Relaxed structures from a DFT study of interstitial H near the interface of SiO2 on Si0.5Ge0.5(001) strained to Si

They can include metastable forms and reference structures, such as a clean host or a free molecule. Learned potentials proposed many of the starting structures, and made any amorphous part.

A periodic cell (Ge44H7O69Si89, charge +1), relaxed in HSE06:
209
Lattice="10.8886 0 0 0 10.8886 0 0.5626 0.159 30.5215" pbc="T T T"
O 2.87 8.14 0.154
O 8.371 2.664 0.267
Si 4.395 4.148 0.629
Si 1.697 7.07 0.596
Si 3.933 9.302 0.643
Si 1.324 1.204 0.701
Si 7.28 1.536 0.766
Si 9.445 3.772 0.846
Si 7.51 7.338 0.771
Si 9.143 9.098 0.752
Si 2.808 5.391 1.877
Ge 5.628 8.216 1.946
Ge 5.716 2.794 2.047
Si 8.314 5.485 2.004
Ge 0.142 8.225 1.967
Si 2.805 10.853 2.014
Si 8.28 10.815 2.117
Ge 0.116 2.615 2.162
Ge 4.216 1.375 3.349
Ge 4.212 6.758 3.311
Si 1.538 4.069 3.384
Ge 9.716 6.784 3.425
Si 1.492 9.54 3.442
Si 7.02 4.153 3.472
Si 6.884 9.544 3.479
Ge 9.628 1.259 3.555
Si 2.886 8.169 4.743
Si 2.891 2.753 4.773
Si 8.329 2.763 4.845
Ge 0.178 5.385 4.836
Ge 5.561 5.429 4.834
Si 8.313 8.188 4.783
Ge 0.153 10.809 4.932
Ge 5.534 10.892 4.857
Ge 1.563 1.385 6.228
Ge 6.97 1.387 6.228
Si 4.191 4.067 6.218
Si 9.668 4.07 6.247
Ge 1.575 6.804 6.199
Ge 6.984 6.824 6.217
Si 4.165 9.508 6.212
Si 9.615 9.481 6.258
Ge 5.59 2.767 7.631
Si 2.871 5.403 7.617
Si 8.313 5.412 7.612
Ge 0.157 8.165 7.616
Ge 5.592 8.218 7.626
Si 2.858 10.85 7.623
Si 8.296 10.861 7.621
Ge 0.168 2.757 7.658
Ge 4.212 1.349 9.011
Ge 9.639 1.352 9.033
Si 6.983 4.093 9.026
Ge 4.214 6.782 9.014
Ge 9.659 6.783 9.023
Si 1.523 9.516 9.02
Si 6.974 9.551 9.045
Si 1.546 4.103 9.057
Si 2.902 2.751 10.409
Si 8.299 2.756 10.425
Ge 5.62 5.426 10.443
Si 2.866 8.17 10.396
Si 8.321 8.185 10.4
Ge 11.025 10.835 10.428
Ge 11.042 5.431 10.467
Ge 5.598 10.891 10.454
Ge 1.571 1.345 11.783
Si 4.226 4.082 11.822
Si 9.614 4.102 11.823
Si 4.213 9.487 11.776
Si 9.621 9.508 11.822
Ge 6.972 1.408 11.889
Ge 1.549 6.838 11.882
Ge 7.014 6.823 11.852
Ge 11.035 2.743 13.121
Si 2.936 5.424 13.224
Ge 5.613 8.233 13.221
Si 2.883 10.793 13.16
Si 8.289 10.822 13.224
Ge 5.574 2.815 13.319
Si 8.326 5.437 13.284
Ge 10.988 8.219 13.277
Ge 9.696 1.323 14.527
Si 1.515 4.08 14.508
Ge 4.23 1.22 14.589
Ge 4.273 6.832 14.639
Si 1.536 9.556 14.639
Si 6.981 4.168 14.732
Ge 9.646 6.82 14.741
Si 6.963 9.541 14.688
Si 2.644 2.475 15.783
Si 8.367 2.702 15.918
Si 11.162 0.128 15.976
Ge 11.153 5.405 16.016
Si 2.842 8.175 15.991
Si 8.345 8.295 16.124
Ge 5.725 5.634 16.182
Ge 5.629 10.89 16.16
O 1.376 1.476 16.66
O 3.482 3.159 16.999
Si 9.973 3.759 17.216
Si 7.306 1.237 17.379
Si 1.806 6.587 17.376
Si 4.011 9.613 17.379
Si 9.539 9.903 17.41
Si 4.165 4.538 17.558
Ge 6.94 7.178 17.782
O 8.417 0.123 17.874
O 2.964 5.569 17.936
Si 0.679 2.312 18.041
H 3.055 10.575 18.004
H 9.478 4.293 18.487
O 6.769 2.117 18.637
H 1.811 2.973 18.695
O 1.051 7.228 18.658
O 10.037 9.06 18.718
O 5.008 4.128 18.864
Si 5.348 8.564 18.931
O 10.979 1.157 19.017
Si 10.627 7.723 19.446
Si 6.334 3.432 19.474
O 7.558 4.496 19.542
O 9.555 6.503 19.48
Si 7.995 6.065 19.718
O 5.944 9.834 19.793
O 4.734 7.518 20.037
Si 10.847 1.196 20.65
O 5.9 2.973 20.936
O 11.071 8.143 20.933
O 9.283 1.162 21.074
O 0.678 2.559 21.098
O 0.679 10.76 21.233
O 7.754 6.375 21.3
Si 5.624 10.357 21.303
O 4.624 0.729 21.367
O 3.266 2.932 21.486
Si 4.533 7.619 21.651
Si 4.71 2.29 21.783
O 1.574 4.908 21.897
Si 10.938 9.425 21.909
O 7.02 10.825 21.937
Si 1.78 3.292 22.035
O 3.009 7.207 21.973
O 4.901 9.138 22.086
Si 8.573 0.207 22.192
O 9.358 9.683 22.16
O 5.494 6.617 22.458
Si 6.998 6.1 22.718
Si 2.296 6.029 22.82
O 6.977 4.533 23.142
O 5.172 2.522 23.312
O 0.8 9.153 23.297
O 1.508 2.732 23.518
O 8.741 0.914 23.617
O 3.437 5.223 23.626
O 1.288 6.662 23.899
O 7.646 6.949 23.927
Si 6.191 3.494 24.121
H 1.927 3.137 24.281
Si 0.639 8.033 24.453
O 9.981 7.749 24.715
O 7.197 2.554 24.955
Si 8.075 1.2 25.052
O 5.328 4.369 25.169
Si 3.897 5.105 25.16
Si 8.567 7.22 25.231
O 7.162 10.806 25.47
O 2.735 4.181 25.814
O 4.019 6.563 25.826
O 1.326 8.548 25.798
O 8.751 5.825 26.042
O 9.299 1.445 26.07
O 7.957 8.373 26.195
O 5.434 8.809 26.217
H 2.774 10.562 26.3
Si 6.867 9.544 26.45
O 0.764 2.666 26.676
Si 4.529 7.649 26.915
Si 2.115 9.407 26.919
Si 2.037 3.55 27.126
Si 10.161 2.235 27.175
O 9.382 3.622 27.514
Si 8.989 5.198 27.516
O 3.239 8.398 27.546
O 3.136 2.622 27.853
O 5.317 4.146 27.929
O 5.395 6.823 28.015
O 1.074 9.942 28.038
O 6.895 10.155 27.953
O 1.624 4.765 28.091
O 10.199 6.04 28.218
O 5.389 1.454 28.277
O 7.613 5.373 28.337
O 10.361 1.184 28.397
Si 4.584 2.828 28.533
Si 6.029 5.451 28.597
Si 6.159 0.232 29.02
Si 0.596 5.529 29.068
Si 11.025 10.75 29.075
O 9.916 9.738 29.698
O 1.429 6.707 29.795
H 7.775 7.258 29.865
O 5.097 10.226 29.852
O 7.252 0.913 29.987
O 4.424 3.147 30.114
O 10.92 4.473 30.138
H 2.485 2.248 30.23
O 5.761 5.389 30.201
O 0.974 0.299 30.38

A periodic cell (Ge44H7O69Si89, charge -1), relaxed in HSE06:
209
Lattice="10.8886 0 0 0 10.8886 0 0.5626 0.159 30.5215" pbc="T T T"
O 2.872 8.163 0.143
O 8.373 2.685 0.263
Si 4.41 4.163 0.645
Si 1.701 7.092 0.599
Si 3.936 9.326 0.639
Si 1.331 1.236 0.711
Si 9.151 9.122 0.745
Si 7.285 1.56 0.779
Si 9.447 3.794 0.845
Si 7.516 7.363 0.765
Si 2.812 5.409 1.875
Ge 5.63 8.236 1.94
Si 8.316 5.507 1.999
Ge 0.144 8.242 1.966
Si 2.807 10.872 2.013
Ge 5.721 2.808 2.063
Si 8.286 10.832 2.116
Ge 0.114 2.638 2.166
Ge 4.215 6.776 3.308
Ge 4.215 1.389 3.357
Si 1.541 4.089 3.386
Ge 9.717 6.802 3.425
Si 1.492 9.557 3.439
Si 7.026 4.175 3.475
Si 6.886 9.562 3.477
Ge 9.628 1.275 3.556
Si 2.882 8.181 4.74
Si 2.885 2.767 4.779
Si 8.326 2.776 4.846
Ge 0.177 5.401 4.838
Ge 5.561 5.446 4.834
Si 8.309 8.202 4.783
Ge 0.15 10.82 4.93
Ge 5.535 10.903 4.862
Ge 1.555 1.392 6.229
Ge 6.966 1.403 6.232
Si 4.19 4.082 6.217
Si 9.667 4.078 6.244
Ge 1.574 6.819 6.202
Ge 6.983 6.838 6.22
Si 4.16 9.516 6.21
Si 9.61 9.493 6.259
Ge 5.582 2.779 7.635
Si 2.867 5.412 7.617
Si 8.31 5.417 7.608
Ge 0.15 8.175 7.619
Ge 5.58 8.224 7.626
Si 2.851 10.855 7.62
Si 8.288 10.872 7.624
Ge 0.155 2.757 7.656
Ge 4.196 1.359 9.005
Ge 9.627 1.357 9.042
Si 1.543 4.095 9.045
Si 6.981 4.102 9.029
Ge 4.207 6.789 9.021
Ge 9.658 6.778 9.019
Si 1.516 9.525 9.024
Si 6.955 9.564 9.042
Si 2.884 2.746 10.412
Si 8.283 2.76 10.438
Ge 5.609 5.423 10.449
Si 2.855 8.173 10.402
Si 8.308 8.185 10.374
Ge 11.021 10.847 10.435
Ge 11.044 5.413 10.456
Ge 5.575 10.908 10.452
Ge 1.561 1.351 11.808
Si 4.219 4.067 11.825
Si 9.628 4.086 11.829
Ge 7.007 6.833 11.84
Si 4.175 9.523 11.78
Si 9.604 9.497 11.793
Ge 6.935 1.422 11.899
Ge 1.549 6.809 11.87
Ge 11.016 2.72 13.168
Si 2.929 5.398 13.234
Ge 10.99 8.203 13.222
Ge 5.601 8.263 13.185
Si 2.819 10.768 13.208
Si 8.279 10.828 13.182
Si 8.32 5.431 13.257
Ge 5.51 2.785 13.361
Ge 9.727 1.202 14.532
Si 1.54 4.038 14.538
Ge 4.276 6.868 14.606
Ge 4.122 1.219 14.658
Si 6.971 4.182 14.709
Ge 9.632 6.84 14.693
Si 1.381 9.574 14.653
Si 6.956 9.557 14.658
Si 8.38 2.668 15.809
Ge 11.147 5.43 15.944
Si 2.804 8.206 15.92
Si 2.758 2.626 15.994
Si 0.362 0.222 16.074
Ge 5.886 5.836 16.134
Si 8.379 8.351 16.085
Ge 5.635 10.91 16.14
O 4.069 3.478 16.491
Si 9.95 3.77 17.087
Si 7.352 1.252 17.34
Si 1.835 6.582 17.301
Si 3.999 9.617 17.328
Si 9.602 9.938 17.277
O 2.096 2.344 17.465
Si 4.369 4.732 17.45
O 8.453 0.132 17.829
O 3.015 5.564 17.825
Ge 7.036 7.29 17.773
H 3.069 10.575 17.992
H 9.245 4.462 18.169
Si 0.743 2.735 18.274
O 6.831 2.157 18.607
O 1.112 7.207 18.62
O 10.079 9.052 18.611
O 5.07 4.203 18.809
Si 5.36 8.596 18.881
O 11.084 1.458 19.144
H 1.159 3.789 19.231
Si 6.368 3.471 19.424
Si 10.674 7.742 19.356
O 9.617 6.508 19.467
O 7.589 4.531 19.587
Si 8.05 6.101 19.681
O 5.915 9.876 19.776
O 4.764 7.542 20.01
Si 10.844 1.276 20.717
O 5.88 3 20.878
O 11.111 8.171 20.857
O 9.257 1.166 21.073
O 0.657 10.787 21.209
O 7.809 6.443 21.275
Si 5.609 10.38 21.283
O 4.622 0.758 21.387
O 0.594 2.546 21.456
O 3.248 2.948 21.506
Si 4.557 7.638 21.613
Si 4.712 2.329 21.751
Si 10.933 9.431 21.835
O 7.004 10.82 21.949
O 1.577 4.908 22.026
O 3.043 7.197 21.96
O 4.882 9.161 22.071
O 9.346 9.654 22.105
Si 8.567 0.181 22.161
Si 1.809 3.295 22.182
O 5.537 6.664 22.441
Si 7.048 6.156 22.673
Si 2.344 6.055 22.858
O 7.025 4.588 23.115
O 0.783 9.162 23.241
O 5.203 2.587 23.276
O 8.771 0.844 23.613
O 1.722 2.769 23.702
O 3.509 5.269 23.657
O 7.695 6.994 23.904
O 1.376 6.722 23.959
Si 6.241 3.537 24.075
H 2.189 3.23 24.402
Si 0.676 8.092 24.436
O 10.035 7.765 24.759
O 7.256 2.58 24.887
Si 8.11 1.216 25.021
O 5.405 4.393 25.171
Si 3.98 5.136 25.18
Si 8.597 7.256 25.216
O 7.173 10.859 25.498
O 1.369 8.682 25.753
O 2.82 4.221 25.859
O 4.091 6.589 25.852
O 9.336 1.482 26.038
O 8.748 5.86 26.039
O 7.98 8.413 26.18
O 5.456 8.853 26.25
H 2.85 10.634 26.372
Si 6.895 9.583 26.46
O 0.793 2.712 26.683
Si 4.559 7.686 26.941
Si 2.152 9.468 26.923
Si 2.071 3.585 27.139
Si 10.184 2.268 27.154
O 9.394 3.649 27.493
Si 8.998 5.225 27.504
O 3.247 8.419 27.542
O 3.15 2.641 27.876
O 5.321 4.182 27.936
O 1.093 9.976 28.038
O 6.928 10.179 27.971
O 1.647 4.8 28.1
O 5.417 6.865 28.054
O 10.213 6.063 28.204
O 5.413 1.481 28.269
O 7.626 5.39 28.336
O 10.372 1.212 28.374
Si 4.605 2.852 28.541
Si 6.045 5.478 28.614
Si 6.172 0.256 29.024
Si 0.603 5.553 29.069
Si 11.036 10.785 29.068
O 9.929 9.772 29.689
O 1.426 6.735 29.796
O 5.097 10.251 29.84
H 7.784 7.287 29.857
O 7.254 0.94 29.996
O 4.454 3.161 30.12
O 10.917 4.491 30.125
H 2.502 2.285 30.249
O 5.785 5.402 30.215
O 0.983 0.346 30.367

A periodic cell (Ge44H6O69Si89), relaxed in r2SCAN:
208
Lattice="10.8886 0 0 0 10.8886 0 0.5626 0.159 30.5215" pbc="T T T"
O 2.866 8.176 0.13
O 8.378 2.689 0.243
Si 4.397 4.17 0.625
Si 1.693 7.104 0.584
Si 3.936 9.338 0.621
Si 1.321 1.253 0.699
Si 7.502 7.37 0.748
Si 9.139 9.127 0.737
Si 7.282 1.566 0.757
Si 9.45 3.801 0.83
Si 2.799 5.415 1.865
Ge 5.621 8.246 1.933
Ge 5.72 2.823 2.043
Si 8.313 5.515 1.984
Ge 0.138 8.253 1.956
Si 2.812 10.895 1.997
Si 8.277 10.842 2.11
Ge 0.104 2.646 2.166
Ge 4.218 1.406 3.349
Ge 4.205 6.784 3.301
Si 1.531 4.098 3.385
Ge 9.711 6.811 3.418
Si 1.489 9.575 3.426
Si 7.021 4.183 3.466
Si 6.877 9.571 3.474
Ge 9.618 1.285 3.554
Si 2.875 8.195 4.737
Si 2.885 2.779 4.776
Si 8.319 2.786 4.849
Ge 0.168 5.413 4.84
Ge 5.555 5.456 4.829
Si 8.304 8.21 4.784
Ge 5.529 0.027 4.861
Ge 0.145 10.832 4.928
Ge 1.549 1.409 6.226
Ge 6.958 1.413 6.236
Si 4.189 4.095 6.222
Ge 1.565 6.833 6.203
Ge 6.974 6.848 6.221
Si 4.154 9.53 6.213
Si 9.661 4.09 6.253
Si 9.607 9.503 6.261
Ge 5.58 2.791 7.646
Si 2.86 5.428 7.624
Si 8.301 5.433 7.619
Ge 0.142 8.185 7.629
Ge 5.576 8.237 7.632
Si 2.839 10.872 7.623
Si 8.283 10.883 7.631
Ge 0.157 2.772 7.667
Ge 4.182 1.377 9.011
Ge 9.629 1.364 9.047
Si 6.98 4.113 9.047
Ge 4.203 6.803 9.029
Ge 9.648 6.794 9.036
Si 1.505 9.541 9.033
Si 1.533 4.119 9.065
Si 6.951 9.574 9.056
Si 2.877 2.764 10.431
Si 2.846 8.189 10.409
Si 8.302 8.197 10.404
Si 8.305 2.772 10.452
Ge 5.604 5.437 10.461
Ge 11.029 5.434 10.486
Ge 5.559 10.921 10.454
Ge 11.008 10.851 10.459
Ge 1.543 1.368 11.822
Si 4.212 4.092 11.846
Si 4.171 9.528 11.789
Si 9.6 9.505 11.838
Ge 6.934 1.434 11.881
Si 9.637 4.094 11.875
Ge 1.536 6.845 11.893
Ge 7.005 6.834 11.865
Ge 11.051 2.749 13.229
Ge 5.588 8.264 13.195
Si 2.835 10.811 13.209
Si 8.235 10.835 13.198
Si 2.917 5.434 13.251
Si 8.317 5.436 13.301
Ge 10.97 8.203 13.295
Ge 5.555 2.823 13.35
Ge 9.604 1.309 14.527
Ge 4.182 1.251 14.612
Si 1.574 4.086 14.611
Ge 4.261 6.885 14.627
Si 6.926 9.547 14.681
Si 1.454 9.568 14.671
Si 6.953 4.211 14.767
Ge 9.646 6.787 14.777
Si 8.324 2.725 15.947
Si 2.897 2.664 15.969
Si 2.798 8.177 15.983
Si 10.937 10.898 16.001
Ge 11.124 5.357 16.1
Si 8.284 8.257 16.102
Ge 5.591 10.9 16.147
Ge 5.817 5.831 16.177
O 4.133 3.408 16.707
Si 10.059 3.572 17.237
O 2.118 2.099 17.294
Si 7.259 1.233 17.384
Si 1.815 6.569 17.389
Si 3.985 9.606 17.364
Si 9.4 9.814 17.361
Si 0.552 1.691 17.496
Si 4.369 4.747 17.576
Ge 6.994 7.241 17.821
O 2.985 5.54 17.928
O 8.344 10.98 17.895
H 3.038 10.545 18.034
O 6.731 2.13 18.647
H 9.718 3.937 18.625
O 1.121 7.269 18.684
O 9.991 9.025 18.685
O 5.114 4.298 18.939
Si 5.366 8.604 18.91
O 11.166 1.118 18.994
Si 10.661 7.742 19.431
Si 6.404 3.481 19.478
O 7.685 4.483 19.516
O 9.644 6.468 19.481
Si 8.075 6.063 19.694
O 5.936 9.909 19.75
O 4.77 7.572 20.048
Si 10.97 1.261 20.584
O 11.089 8.208 20.919
O 9.391 1.245 21.011
O 0.78 2.638 21.031
O 5.998 3.032 20.96
O 7.798 6.391 21.276
Si 5.678 10.436 21.266
O 0.761 10.834 21.262
O 4.665 0.798 21.377
O 3.359 3.042 21.466
Si 4.598 7.691 21.66
Si 4.78 2.363 21.78
O 7.091 10.934 21.84
O 1.644 5 21.851
Si 10.987 9.495 21.893
Si 1.854 3.379 21.977
O 3.068 7.313 22.016
Si 8.643 0.315 22.122
O 5.008 9.204 22.09
O 9.409 9.778 22.155
O 5.541 6.662 22.464
Si 7.049 6.143 22.698
Si 2.35 6.098 22.809
O 7.039 4.582 23.158
O 5.218 2.582 23.326
O 0.832 9.19 23.291
O 1.564 2.823 23.466
O 8.756 1.033 23.558
O 3.484 5.271 23.615
O 1.329 6.696 23.903
O 7.704 7.011 23.898
Si 6.238 3.553 24.134
H 2.006 3.217 24.226
Si 0.684 8.074 24.447
O 10.032 7.784 24.75
Si 8.109 1.248 25.014
O 7.228 2.608 24.991
O 5.379 4.445 25.178
Si 3.934 5.158 25.152
Si 8.601 7.257 25.221
O 7.206 10.835 25.416
O 2.78 4.218 25.805
O 4.025 6.617 25.828
O 1.389 8.594 25.789
O 9.338 1.457 26.042
O 8.75 5.849 26.026
O 7.983 8.404 26.193
O 5.458 8.857 26.192
H 2.803 10.625 26.325
Si 6.898 9.588 26.417
O 0.783 2.705 26.646
Si 4.558 7.701 26.909
Si 2.15 9.456 26.924
Si 2.057 3.587 27.104
Si 10.183 2.263 27.15
O 9.393 3.644 27.492
Si 8.993 5.221 27.499
O 3.28 8.457 27.562
O 3.137 2.645 27.847
O 5.301 4.191 27.917
O 6.925 10.207 27.92
O 5.43 6.872 28.006
O 1.091 9.971 28.039
O 1.638 4.806 28.069
O 5.402 1.488 28.248
O 10.201 6.069 28.203
O 7.62 5.38 28.333
O 10.384 1.224 28.386
Si 4.589 2.857 28.521
Si 6.035 5.485 28.59
Si 6.171 0.265 28.994
Si 0.603 5.559 29.051
Si 11.036 10.786 29.07
O 9.916 9.777 29.681
O 1.425 6.748 29.775
H 7.762 7.302 29.839
O 5.106 10.246 29.815
O 7.258 0.944 29.971
O 4.444 3.158 30.108
O 10.934 4.489 30.116
H 2.448 2.316 30.222
O 5.758 5.421 30.195
O 0.981 0.332 30.381
